Relaxed structures from a DFT study of the coincidence interface of Ru(0001) with N-terminated TiN(111)

They can include metastable forms and reference structures, such as a clean host or a free molecule. Learned potentials proposed many of the starting structures, and made any amorphous part.

A slab (N52Ru96Ti39, net moment 4.1 μB), relaxed in r2SCAN with the first 42 atoms held:
187
Lattice="10.8172 0 0 -5.4086 9.368 0 0 0 32.2536" pbc="T T F"
Ti 9.142 0.447 14.371
Ti 7.047 2.635 14.407
Ti 2.053 4.119 14.371
Ti 4.995 4.84 14.407
Ti -2.886 5.514 14.407
Ti -0.005 6.266 14.364
Ti 2.904 6.959 14.364
Ti -2.039 8.423 14.371
Ti 0.849 9.132 14.364
Ti 1.249 1.207 14.496
Ti 4.147 1.973 14.451
Ti -0.862 3.334 14.451
Ti 5.872 7.683 14.451
N 5.812 1.442 15.336
N 8.687 2.13 15.334
N 3.738 3.672 15.334
N 6.658 4.33 15.272
N -1.236 5.041 15.336
N 4.58 6.506 15.336
N -3.269 7.188 15.334
N 2.963 0.698 15.492
N 0.832 2.946 15.492
N 1.652 5.78 15.484
N -0.401 7.94 15.484
N 2.496 8.637 15.484
N 5.36 9.345 15.492
Ru 1.287 4.349 17.144
Ru -1.457 8.971 17.144
Ru 3.918 9.037 17.144
Ru 2.669 1.917 17.209
Ru -0.076 2.081 17.209
Ru 2.572 6.64 17.232
Ru -0.115 6.713 17.232
Ru -4.254 8.99 17.209
Ru 1.291 9.004 17.232
Ru 5.381 1.933 17.251
Ru 8.086 2.048 17.263
Ru 3.967 4.234 17.263
Ru 6.658 4.33 17.265
Ru -1.445 4.422 17.251
Ru 5.221 6.634 17.251
Ru -2.897 6.707 17.263
Ru 9.175 2.531 6.501
Ru 3.841 3.049 6.501
Ru -3.86 7.41 6.501
Ru 0.155 0.179 6.551
Ru 7.905 0.47 6.571
Ru 2.687 0.774 6.551
Ru 0.906 2.669 6.551
Ru 2.691 5.18 6.571
Ru -1.44 7.34 6.571
Ru 5.265 0.33 6.819
Ru 0.001 5.123 6.819
Ru 3.891 7.536 6.819
Ru 6.268 2.798 6.901
Ru -2.638 4.758 6.901
Ru 5.526 5.433 6.901
Ru 1.249 7.452 6.954
N 1.586 5.721 8.091
N -0.418 8.027 8.091
N 2.58 8.609 8.091
N 6.658 4.33 8.197
N 5.818 1.454 8.334
N -1.249 5.04 8.334
N 4.587 6.495 8.334
N -0.013 0.03 8.439
N 2.9 0.703 8.439
N 8.83 2.243 8.393
N 0.861 2.889 8.439
N 3.765 3.492 8.393
N -3.438 7.254 8.393
Ti 7.563 0.984 9.252
Ti 3.308 5.219 9.252
Ti -1.715 6.786 9.252
Ti -0.395 1.708 9.395
Ti 2.505 2.38 9.395
Ti -3.772 8.901 9.395
Ti 4.547 0.272 9.462
Ti 5.385 3.114 9.471
Ti 8.348 3.835 9.471
Ti 0.41 4.531 9.462
Ti 6.241 6.04 9.471
Ti 1.249 7.452 9.5
Ti 4.199 8.186 9.462
N -0.01 6.275 10.628
N 2.898 6.951 10.628
N 0.859 9.131 10.628
N 9.153 0.467 10.667
N 1.249 1.207 10.738
N 4.169 1.921 10.699
N 7.091 2.637 10.651
N -0.829 3.378 10.699
N 2.065 4.1 10.667
N 4.976 4.801 10.651
N -2.91 5.551 10.651
N 5.816 7.69 10.699
N -2.062 8.422 10.667
Ti 2.917 0.741 11.928
Ti 5.85 1.405 11.865
Ti 8.744 2.151 11.875
Ti 0.819 2.885 11.928
Ti 3.728 3.612 11.875
Ti 6.658 4.33 11.891
Ti -1.222 5.093 11.865
Ti 1.676 5.789 11.857
Ti 4.528 6.492 11.865
Ti -3.316 7.226 11.875
Ti -0.405 7.914 11.857
Ti 2.476 8.654 11.857
Ti -5.397 9.364 11.928
N 4.585 0.241 13.092
N 7.501 0.956 13.079
N -0.402 1.686 13.134
N 2.49 2.398 13.134
N 5.408 3.127 13.054
N 8.324 3.849 13.054
N 0.418 4.579 13.092
N 3.314 5.287 13.079
N 6.24 6.013 13.054
N -1.659 6.747 13.079
N 1.249 7.452 13.088
N 4.153 8.169 13.092
N -3.749 8.905 13.134
Ru -0.105 0.436 19.284
Ru 2.594 0.42 19.284
Ru 5.297 0.414 19.297
Ru 8.016 0.43 19.285
Ru -1.438 2.774 19.312
Ru 1.258 2.765 19.284
Ru 3.95 2.75 19.312
Ru 6.665 2.774 19.322
Ru -2.816 5.114 19.322
Ru -0.088 5.109 19.297
Ru 2.602 5.103 19.285
Ru 5.307 5.101 19.322
Ru -4.173 7.465 19.312
Ru -1.461 7.456 19.285
Ru 1.249 7.452 19.281
Ru 3.947 7.466 19.297
Ru 5.313 1.983 21.448
Ru -1.455 4.339 21.448
Ru 1.258 4.327 21.434
Ru -0.107 6.672 21.431
Ru 2.603 6.668 21.431
Ru 5.298 6.667 21.448
Ru -1.462 9.007 21.434
Ru 1.251 9.017 21.431
Ru 3.951 9.023 21.434
Ru -0.098 1.994 21.455
Ru 2.604 1.98 21.455
Ru 8.016 1.996 21.45
Ru 3.958 4.32 21.45
Ru 6.658 4.33 21.459
Ru -2.818 6.673 21.45
Ru -4.168 9.015 21.455
Ru -0.104 0.427 23.596
Ru 2.602 0.425 23.596
Ru 5.306 0.423 23.592
Ru 8.011 0.425 23.588
Ru -1.452 2.77 23.591
Ru 1.25 2.769 23.596
Ru 3.953 2.765 23.591
Ru 6.659 2.767 23.597
Ru -2.806 5.112 23.597
Ru -0.1 5.112 23.592
Ru 2.6 5.11 23.588
Ru 5.304 5.11 23.597
Ru -4.162 7.455 23.591
Ru -1.455 7.454 23.588
Ru 1.249 7.452 23.581
Ru 3.95 7.454 23.592
Ru -0.1 1.988 25.643
Ru 2.6 1.985 25.643
Ru 5.308 1.981 25.641
Ru 8.011 1.987 25.641
Ru -1.45 4.335 25.641
Ru 1.25 4.331 25.637
Ru 3.952 4.329 25.641
Ru 6.658 4.33 25.644
Ru -2.807 6.673 25.641
Ru -0.105 6.672 25.635
Ru 2.602 6.67 25.635
Ru 5.299 6.673 25.641
Ru -4.161 9.016 25.643
Ru -1.455 9.012 25.637
Ru 1.25 9.016 25.635
Ru 3.952 9.014 25.637
